Relaxed surfaces of Al3Mn4Ni5 (P3m1)

Miller indices refer to the conventional cell with roughly a = 4.1 Å, c = 10.1 Å. A slab's termination, or an adsorbate's site, needn't be the most stable one. Unless it was free, the lattice is the bulk crystal's, which may come from another functional.

A (01-14) slab (15 Al, 20 Mn and 25 Ni atoms, net moment 49.3 μB), relaxed in r2SCAN with the first 12 atoms held:
60
Lattice="4.1102 0 0 0 17.4565 0 0 0 22.6757" pbc="T T F"
Ni 0 1.455 11.316
Mn 0 4.374 11.303
Mn 2.055 5.839 11.288
Ni 0 7.271 11.321
Al 2.055 8.769 11.259
Ni 0 10.187 11.312
Mn 2.055 11.634 11.322
Ni 0 13.091 11.319
Al 2.055 14.549 11.313
Al 2.055 2.838 11.417
Ni 0 15.973 11.358
Mn 2.055 17.43 11.355
Mn 2.055 0.074 7.11
Al 2.055 2.996 7.104
Mn 2.055 5.835 7.141
Mn 2.055 11.575 7.147
Mn 0 15.963 7.098
Al 2.055 8.732 7.201
Al 2.055 14.335 7.221
Ni 0 7.38 7.346
Ni 0 1.501 7.394
Ni 0 4.313 7.364
Ni 0 10.096 7.371
Ni 0 13.072 7.363
Mn 2.055 1.471 9.234
Al 0 5.878 9.197
Ni 2.055 15.97 9.237
Mn 0 2.96 9.302
Ni 2.055 4.385 9.298
Ni 2.055 7.285 9.278
Mn 0 8.73 9.315
Ni 2.055 10.191 9.275
Al 0 11.619 9.275
Ni 2.055 13.052 9.309
Mn 0 14.524 9.284
Al 0 17.359 9.335
Mn 0 8.807 13.348
Al 0 11.681 13.328
Ni 2.055 13.115 13.343
Mn 0 14.547 13.328
Ni 2.055 1.383 13.39
Mn 0 2.854 13.356
Ni 2.055 4.334 13.354
Mn 2.055 7.269 13.386
Ni 2.055 10.219 13.404
Ni 2.055 15.981 13.364
Al 0 17.436 13.365
Al 0 5.712 13.478
Ni 0 1.46 15.285
Ni 0 4.187 15.318
Ni 0 7.328 15.264
Ni 0 13.179 15.268
Ni 0 15.932 15.267
Al 2.055 2.849 15.425
Mn 0 10.24 15.538
Mn 2.055 11.787 15.466
Al 2.055 14.561 15.453
Mn 2.055 17.41 15.502
Mn 2.055 5.714 15.561
Al 2.055 8.623 15.561

A (11-20) slab (15 Al, 20 Mn and 25 Ni atoms, net moment 49.4 μB), relaxed in r2SCAN:
60
Lattice="7.1191 0 0 0 10.0996 0 0 0 22.5004" pbc="T T F"
Mn 5.937 0.846 6.924
Mn 1.262 1.793 6.995
Al 3.461 9.987 6.971
Mn 3.569 5.048 7.101
Mn 5.877 8.325 7.081
Al 5.965 3.484 7.155
Al 1.165 6.764 7.164
Ni 3.682 2.444 7.253
Ni 1.141 4.299 7.314
Ni 5.985 5.873 7.345
Ni 3.477 7.577 7.312
Ni 1.162 9.266 7.272
Mn 2.376 0.855 9.14
Mn 4.819 1.684 9.183
Ni 0.064 2.522 9.194
Al 2.425 3.441 9.184
Ni 4.778 4.204 9.225
Ni 2.373 5.901 9.23
Al 4.722 6.733 9.214
Ni 7.077 7.568 9.225
Mn 2.329 8.394 9.243
Ni 4.692 9.258 9.183
Al 7.06 10.028 9.153
Mn 0.016 5.059 9.278
Mn 5.944 0.861 11.25
Mn 1.222 1.718 11.25
Ni 3.617 2.503 11.25
Al 5.985 3.438 11.25
Ni 1.25 4.202 11.25
Mn 3.579 5.039 11.25
Ni 5.911 5.919 11.25
Al 1.165 6.752 11.25
Ni 3.537 7.534 11.25
Mn 5.885 8.405 11.25
Ni 1.117 9.295 11.25
Al 3.534 10.001 11.25
Mn 0.016 5.059 13.222
Mn 4.819 1.684 13.318
Ni 0.064 2.522 13.307
Al 2.425 3.441 13.317
Ni 4.778 4.204 13.275
Ni 2.373 5.901 13.271
Al 4.722 6.733 13.287
Ni 7.077 7.568 13.276
Mn 2.329 8.394 13.258
Ni 4.692 9.258 13.317
Al 7.06 10.028 13.347
Mn 2.376 0.855 13.361
Ni 3.682 2.444 15.248
Ni 1.141 4.299 15.186
Ni 5.985 5.873 15.155
Ni 3.477 7.577 15.188
Ni 1.162 9.266 15.229
Al 5.965 3.484 15.346
Al 1.165 6.764 15.336
Mn 3.569 5.048 15.4
Mn 5.877 8.325 15.42
Mn 1.262 1.793 15.505
Al 3.461 9.987 15.53
Mn 5.937 0.846 15.576

A (01-13) slab (15 Al, 20 Mn and 25 Ni atoms, net moment 49.9 μB), relaxed in r2SCAN with the first 22 atoms held:
60
Lattice="4.1102 0 0 -2.0551 14.6981 0 0 0 26.3195" pbc="T T F"
Ni 2.055 0.824 11.075
Mn 0 2.267 11.276
Ni 2.055 3.74 11.446
Al 0 5.095 11.739
Mn 2.055 6.631 11.842
Mn 0 8.085 12.032
Ni 2.055 9.497 12.265
Al 0 10.99 12.414
Ni 2.055 12.386 12.664
Mn 0 13.817 12.878
Ni 0 0.562 13.079
Al 2.055 2.007 13.278
Ni 0 3.41 13.521
Mn 2.055 4.853 13.722
Ni 0 6.326 13.892
Al 2.055 7.681 14.185
Mn 0 9.217 14.288
Mn 2.055 10.671 14.478
Ni 0 12.084 14.711
Al 2.055 13.576 14.86
Ni 2.055 0.274 15.11
Mn 0 1.705 15.324
Mn 0 2.81 7.207
Al 0 5.869 7.52
Ni 2.055 4.372 7.615
Ni 2.055 7.14 7.941
Mn 0 8.671 7.924
Ni 2.055 10.167 8.335
Al 0 11.526 8.388
Ni 2.055 12.861 8.748
Mn 0 14.349 8.709
Ni 0 1.087 9.115
Al 2.055 2.381 9.099
Mn 0 4.014 9.401
Mn 2.055 5.51 9.675
Ni 0 6.928 9.858
Al 2.055 8.425 9.968
Ni 0 9.804 10.241
Mn 2.055 11.227 10.478
Ni 0 12.682 10.643
Al 2.055 14.091 10.853
Ni 2.055 3.159 15.504
Al 0 4.592 15.715
Ni 2.055 5.982 15.933
Mn 0 7.428 16.107
Ni 2.055 8.893 16.313
Al 0 10.231 16.616
Mn 2.055 11.787 16.742
Mn 0 13.313 16.899
Ni 0 0.056 17.286
Al 2.055 1.524 17.302
Ni 0 2.897 17.419
Mn 2.055 4.305 17.832
Ni 0 5.793 17.834
Al 2.055 7.143 18.161
Ni 0 8.476 18.24
Ni 0 11.54 18.607
Mn 2.055 9.93 18.688
Al 2.055 12.715 19.124
Mn 0 14.333 19.169

A (0001) slab (6 Al, 8 Mn and 10 Ni atoms, net moment 19.6 μB), relaxed in r2SCAN with the first 12 atoms held:
24
Lattice="4.1102 0 0 -2.0551 3.5596 0 0 0 33.6334" pbc="T T F"
Mn 0 2.373 12.209
Mn 2.055 1.187 13.07
Ni 0 0 13.871
Al 0 2.373 14.789
Ni 2.055 1.187 15.566
Mn 0 0 16.394
Ni 0 2.373 17.24
Al 2.055 1.187 18.088
Ni 0 0 18.876
Mn 0 2.373 19.721
Ni 2.055 1.187 20.61
Al 0 0 21.328
Ni 0 2.373 7.405
Al 2.055 1.187 8.042
Ni 0 0 8.674
Mn 0 2.373 9.654
Ni 2.055 1.187 10.561
Al 0 0 11.181
Mn 0 2.373 22.344
Mn 2.055 1.187 23.119
Ni 0 0 23.928
Al 0 2.373 24.997
Ni 2.055 1.187 25.477
Mn 0 0 26.453

A (11-21) slab (18 Al, 24 Mn and 30 Ni atoms, net moment 59.2 μB), relaxed in r2SCAN with the first 26 atoms held:
72
Lattice="7.1191 0 0 3.5596 10.3065 0 0 0 26.1914" pbc="T T F"
Mn 9.492 9.928 10.996
Mn 1.187 0.465 11.168
Ni 3.56 1.251 11.327
Al 5.933 2.15 11.51
Ni 1.187 2.911 11.665
Mn 3.56 3.723 11.83
Ni 5.933 4.551 11.999
Al 8.306 5.383 12.168
Ni 3.56 6.154 12.325
Mn 5.933 6.983 12.494
Ni 8.306 7.854 12.671
Al 3.56 8.557 12.814
Mn 5.933 9.519 13.01
Mn 4.746 0.056 13.182
Ni 7.119 0.841 13.341
Al 2.373 1.74 13.524
Ni 4.746 2.501 13.679
Mn 7.119 3.313 13.844
Ni 2.373 4.142 14.013
Al 4.746 4.973 14.182
Ni 7.119 5.745 14.339
Mn 2.373 6.573 14.508
Ni 4.746 7.444 14.685
Al 7.119 8.148 14.828
Mn 9.492 9.109 15.024
Mn 4.746 9.952 15.195
Mn 1.058 1.454 7.108
Ni 3.422 2.222 7.539
Al 5.842 2.987 7.548
Ni 8.201 3.783 7.817
Mn 3.533 4.642 7.776
Ni 5.969 5.325 8.149
Al 8.292 6.23 8.151
Mn 5.911 7.774 8.404
Ni 3.499 7.033 8.474
Al 3.539 9.461 8.674
Mn 2.503 0.027 8.762
Ni 8.338 8.625 8.797
Mn 4.855 0.869 9.008
Ni 7.142 1.677 9.345
Al 2.357 2.577 9.566
Ni 4.725 3.327 9.692
Mn 7.103 4.137 9.885
Ni 2.358 4.984 10.019
Al 4.736 5.798 10.172
Ni 7.112 6.587 10.339
Mn 9.488 7.408 10.532
Ni 4.736 8.286 10.646
Al 7.086 9.008 10.795
Ni 3.572 0.371 15.398
Al 5.924 1.322 15.542
Ni 1.176 2.074 15.682
Mn 3.551 2.895 15.817
Ni 5.933 3.713 16.006
Al 8.308 4.54 16.164
Ni 3.553 5.364 16.342
Mn 5.929 6.141 16.441
Ni 8.263 7.022 16.682
Al 3.458 7.762 16.921
Mn 5.91 8.668 17.027
Ni 3.596 10.302 17.273
Mn 8.333 9.527 17.457
Al 2.349 0.923 17.601
Ni 4.675 1.736 17.578
Ni 2.4 3.338 17.875
Mn 7.104 2.431 17.951
Al 4.748 4.113 18.2
Ni 7.105 4.909 18.19
Ni 4.809 6.548 18.494
Mn 2.377 5.745 18.583
Al 7.06 7.177 18.822
Mn 4.343 8.927 19.204
